Relaxed structures from a DFT study of ZrCl4 adsorbed on Si0.5Ge0.5(100)-(2×1), with one H on each dimer atom

They can include metastable forms and reference structures, such as a clean host or a free molecule. Learned potentials proposed many of the starting structures, and made any amorphous part.

A slab (Cl4Ge28H24Si28Zr), relaxed in r2SCAN+rVV10 with the first 32 atoms held:
85
Lattice="11.0667 0 0 0 11.0667 0 0 0 32" pbc="T T F"
H 3.598 0.842 5.015
H 9.121 0.841 5.006
H 4.704 1.916 5.021
H 10.257 1.954 5.036
H 0.807 3.582 5.037
H 6.372 3.599 5.017
H 1.93 4.685 5.029
H 7.483 4.721 5.046
H 9.133 6.326 5.044
H 3.584 6.371 5
H 4.724 7.489 5.036
H 10.237 7.505 5.044
H 0.831 9.102 5.049
H 6.342 9.119 5.042
H 1.928 10.234 5.017
H 7.467 10.225 5.018
Ge 2.767 0 5.959
Ge 8.3 0 5.959
Si 0 2.767 5.959
Ge 5.533 2.767 5.959
Ge 2.767 5.533 5.959
Si 8.3 5.533 5.959
Si 0 8.3 5.959
Si 5.533 8.3 5.959
Si 1.383 1.383 7.343
Ge 6.917 1.383 7.343
Si 4.15 4.15 7.343
Ge 9.683 4.15 7.343
Si 1.383 6.917 7.343
Si 6.917 6.917 7.343
Ge 4.15 9.683 7.343
Ge 9.683 9.683 7.343
Si 2.723 2.807 8.675
Si 0.052 5.51 8.702
Ge 5.533 5.534 8.722
Ge 2.752 8.28 8.741
Si 8.26 8.301 8.688
Si 5.549 11.047 8.715
Ge 11.064 0.047 8.761
Ge 8.333 2.741 8.785
Ge 4.115 1.383 9.985
Ge 9.667 6.896 9.984
Si 1.367 4.124 10.139
Si 6.936 4.164 10.059
Si 1.395 9.701 10.057
Si 9.716 1.403 10.23
Ge 4.158 6.919 10.219
Ge 6.907 9.667 10.166
Ge 5.537 2.774 11.359
Si 8.286 5.54 11.358
Ge 11.056 8.317 11.36
Si 2.766 11.058 11.361
Si 0.032 2.769 11.591
Ge 2.722 5.495 11.616
Si 5.537 8.305 11.633
Ge 8.344 11.06 11.629
Si 1.439 1.277 12.833
Si 6.99 6.841 12.831
Si 4.082 9.769 12.834
Ge 6.836 1.44 12.926
Ge 4.24 4.098 12.938
Ge 9.632 4.24 12.869
Ge 1.283 6.983 12.937
Si 9.783 9.607 12.898
Si 5.015 0.44 14.107
Ge 3.287 2.167 14.081
Si 6.082 5.082 14.11
Si 10.505 6.072 14.138
Ge 8.784 7.799 14.109
Ge 2.273 8.868 14.123
Si 0.512 10.564 14.075
Ge 7.771 3.323 14.161
H 5.34 0.054 15.51
H 5.768 5.498 15.504
H 8.357 8.172 15.536
H 0.164 10.921 15.477
H 2.887 2.502 15.557
H 8.136 2.979 15.611
H 10.812 5.715 15.553
H 2.672 8.552 15.57
Cl 0.001 2.677 16.111
Cl 2.841 5.465 16.064
Zr 1.773 3.729 17.227
Cl 3.217 2.288 18.361
Cl 0.686 4.867 18.94

A slab (Cl4Ge28H24Si28Zr), relaxed in r2SCAN+rVV10 with the first 32 atoms held:
85
Lattice="11.0667 0 0 0 11.0667 0 0 0 32" pbc="T T F"
H 3.598 0.842 5.015
H 9.121 0.841 5.006
H 4.704 1.916 5.021
H 10.257 1.954 5.036
H 0.807 3.582 5.037
H 6.372 3.599 5.017
H 1.93 4.685 5.029
H 7.483 4.721 5.046
H 9.133 6.326 5.044
H 3.584 6.371 5
H 4.724 7.489 5.036
H 10.237 7.505 5.044
H 0.831 9.102 5.049
H 6.342 9.119 5.042
H 1.928 10.234 5.017
H 7.467 10.225 5.018
Ge 2.767 0 5.959
Ge 8.3 0 5.959
Si 0 2.767 5.959
Ge 5.533 2.767 5.959
Ge 2.767 5.533 5.959
Si 8.3 5.533 5.959
Si 0 8.3 5.959
Si 5.533 8.3 5.959
Si 1.383 1.383 7.343
Ge 6.917 1.383 7.343
Si 4.15 4.15 7.343
Ge 9.683 4.15 7.343
Si 1.383 6.917 7.343
Si 6.917 6.917 7.343
Ge 4.15 9.683 7.343
Ge 9.683 9.683 7.343
Si 2.726 2.804 8.674
Si 0.051 5.512 8.704
Ge 5.532 5.537 8.72
Ge 2.755 8.278 8.742
Si 8.258 8.302 8.688
Si 5.55 11.044 8.716
Ge 11.066 0.045 8.761
Ge 8.331 2.742 8.786
Ge 4.119 1.382 9.986
Ge 9.662 6.898 9.986
Si 1.372 4.127 10.133
Si 6.932 4.168 10.057
Si 1.399 9.701 10.057
Si 9.714 1.398 10.226
Ge 4.163 6.923 10.225
Ge 6.905 9.66 10.171
Ge 5.533 2.781 11.359
Si 8.274 5.547 11.36
Ge 11.053 8.325 11.359
Si 2.772 11.054 11.362
Si 0.037 2.765 11.572
Ge 2.737 5.489 11.616
Ge 8.338 11.056 11.629
Si 5.541 8.3 11.653
Si 1.458 1.292 12.817
Ge 9.633 4.235 12.838
Ge 6.827 1.437 12.915
Si 6.99 6.836 12.864
Ge 1.273 6.964 12.922
Si 9.776 9.607 12.905
Si 4.101 9.785 12.852
Ge 4.23 4.078 12.954
Si 4.993 0.487 14.114
Ge 3.25 2.186 14.142
Ge 7.793 3.304 14.146
Si 6.086 5.05 14.115
Si 10.507 6.045 14.132
Ge 8.805 7.785 14.122
Ge 2.24 8.885 14.065
Si 0.491 10.607 14.068
H 5.352 0.139 15.514
H 5.773 5.411 15.528
H 10.81 5.643 15.532
H 2.614 8.547 15.549
H 0.171 10.994 15.473
H 2.824 2.503 15.58
H 8.202 2.959 15.586
H 8.427 8.157 15.56
Cl 2.672 5.58 16.025
Cl 5.512 8.398 16.097
Zr 3.76 7.295 17.197
Cl 2.325 8.706 18.379
Cl 4.878 6.125 18.868

A slab (Cl4Ge28H24Si28Zr), relaxed in r2SCAN+rVV10 with the first 32 atoms held:
85
Lattice="11.0667 0 0 0 11.0667 0 0 0 32" pbc="T T F"
H 3.598 0.842 5.015
H 9.121 0.841 5.006
H 4.704 1.916 5.021
H 10.257 1.954 5.036
H 0.807 3.582 5.037
H 6.372 3.599 5.017
H 1.93 4.685 5.029
H 7.483 4.721 5.046
H 9.133 6.326 5.044
H 3.584 6.371 5
H 4.724 7.489 5.036
H 10.237 7.505 5.044
H 0.831 9.102 5.049
H 6.342 9.119 5.042
H 1.928 10.234 5.017
H 7.467 10.225 5.018
Ge 2.767 0 5.959
Ge 8.3 0 5.959
Si 0 2.767 5.959
Ge 5.533 2.767 5.959
Ge 2.767 5.533 5.959
Si 8.3 5.533 5.959
Si 0 8.3 5.959
Si 5.533 8.3 5.959
Si 1.383 1.383 7.343
Ge 6.917 1.383 7.343
Si 4.15 4.15 7.343
Ge 9.683 4.15 7.343
Si 1.383 6.917 7.343
Si 6.917 6.917 7.343
Ge 4.15 9.683 7.343
Ge 9.683 9.683 7.343
Si 2.724 2.806 8.673
Si 0.05 5.511 8.704
Ge 5.534 5.533 8.721
Ge 2.751 8.28 8.742
Si 8.259 8.302 8.687
Si 5.55 11.046 8.715
Ge 11.062 0.048 8.76
Ge 8.334 2.74 8.787
Ge 4.115 1.382 9.984
Ge 9.666 6.901 9.987
Si 1.366 4.122 10.135
Si 6.936 4.162 10.06
Si 1.392 9.705 10.055
Si 9.714 1.4 10.233
Ge 4.162 6.919 10.218
Ge 6.911 9.666 10.168
Ge 5.534 2.774 11.361
Si 8.281 5.543 11.359
Ge 11.047 8.332 11.362
Si 2.762 11.06 11.358
Si 0.041 2.758 11.588
Ge 2.726 5.49 11.607
Si 5.538 8.307 11.633
Ge 8.348 11.054 11.64
Si 1.458 1.284 12.84
Si 6.989 6.844 12.839
Si 4.081 9.772 12.825
Ge 6.814 1.413 12.927
Ge 4.219 4.073 12.94
Ge 9.653 4.249 12.857
Ge 1.284 6.985 12.912
Si 9.782 9.609 12.928
Si 4.976 0.45 14.111
Ge 3.261 2.18 14.149
Ge 7.752 3.337 14.088
Si 6.045 5.093 14.107
Si 10.525 6.073 14.137
Ge 8.792 7.783 14.122
Ge 2.28 8.858 14.111
Si 0.53 10.569 14.078
H 5.294 0.031 15.503
H 5.73 5.475 15.514
H 10.87 5.722 15.54
H 0.225 10.94 15.49
H 2.875 2.525 15.591
H 8.137 3.007 15.572
H 8.365 8.12 15.555
H 2.68 8.514 15.554
Cl 8.208 0.07 16.105
Cl 11.016 2.874 16.162
Zr 9.222 1.84 17.264
Cl 7.742 3.283 18.351
Cl 10.284 0.738 19.018

A slab (Cl4Ge28H24Si28Zr), relaxed in r2SCAN+rVV10 with the first 32 atoms held:
85
Lattice="11.0667 0 0 0 11.0667 0 0 0 32" pbc="T T F"
H 3.598 0.842 5.015
H 9.121 0.841 5.006
H 4.704 1.916 5.021
H 10.257 1.954 5.036
H 0.807 3.582 5.037
H 6.372 3.599 5.017
H 1.93 4.685 5.029
H 7.483 4.721 5.046
H 9.133 6.326 5.044
H 3.584 6.371 5
H 4.724 7.489 5.036
H 10.237 7.505 5.044
H 0.831 9.102 5.049
H 6.342 9.119 5.042
H 1.928 10.234 5.017
H 7.467 10.225 5.018
Ge 2.767 0 5.959
Ge 8.3 0 5.959
Si 0 2.767 5.959
Ge 5.533 2.767 5.959
Ge 2.767 5.533 5.959
Si 8.3 5.533 5.959
Si 0 8.3 5.959
Si 5.533 8.3 5.959
Si 1.383 1.383 7.343
Ge 6.917 1.383 7.343
Si 4.15 4.15 7.343
Ge 9.683 4.15 7.343
Si 1.383 6.917 7.343
Si 6.917 6.917 7.343
Ge 4.15 9.683 7.343
Ge 9.683 9.683 7.343
Si 2.722 2.808 8.675
Si 0.051 5.511 8.703
Ge 5.535 5.533 8.72
Ge 2.754 8.278 8.743
Si 8.259 8.302 8.688
Si 5.548 11.048 8.714
Ge 11.065 0.046 8.759
Ge 8.335 2.74 8.788
Ge 4.114 1.385 9.983
Ge 9.666 6.897 9.985
Si 1.365 4.127 10.139
Si 6.934 4.163 10.059
Si 1.397 9.704 10.056
Si 9.721 1.399 10.23
Ge 4.163 6.915 10.22
Ge 6.906 9.668 10.166
Ge 5.531 2.777 11.36
Si 8.282 5.542 11.359
Ge 11.053 8.324 11.359
Si 2.765 11.063 11.359
Si 0.042 2.762 11.59
Ge 2.732 5.485 11.618
Si 5.537 8.305 11.634
Ge 8.344 11.06 11.629
Si 1.461 1.289 12.841
Si 6.986 6.839 12.837
Si 4.083 9.774 12.826
Ge 6.831 1.438 12.917
Ge 9.623 4.221 12.861
Ge 1.305 6.997 12.924
Si 9.783 9.612 12.905
Ge 4.227 4.074 12.954
Si 5.013 0.442 14.099
Ge 3.284 2.161 14.147
Si 6.064 5.082 14.108
Si 10.512 6.072 14.08
Ge 8.785 7.798 14.117
Ge 2.269 8.892 14.122
Si 0.507 10.586 14.073
Ge 7.754 3.323 14.16
H 5.367 0.028 15.488
H 5.753 5.494 15.506
H 10.842 5.696 15.508
H 0.162 10.955 15.475
H 2.902 2.477 15.603
H 8.11 2.978 15.609
H 8.384 8.146 15.557
H 2.668 8.582 15.569
Cl 2.742 5.619 15.986
Cl 10.968 2.8 16.11
Zr 1.049 4.535 17.19
Cl 10.732 6.009 18.352
Cl 2.227 3.433 18.862
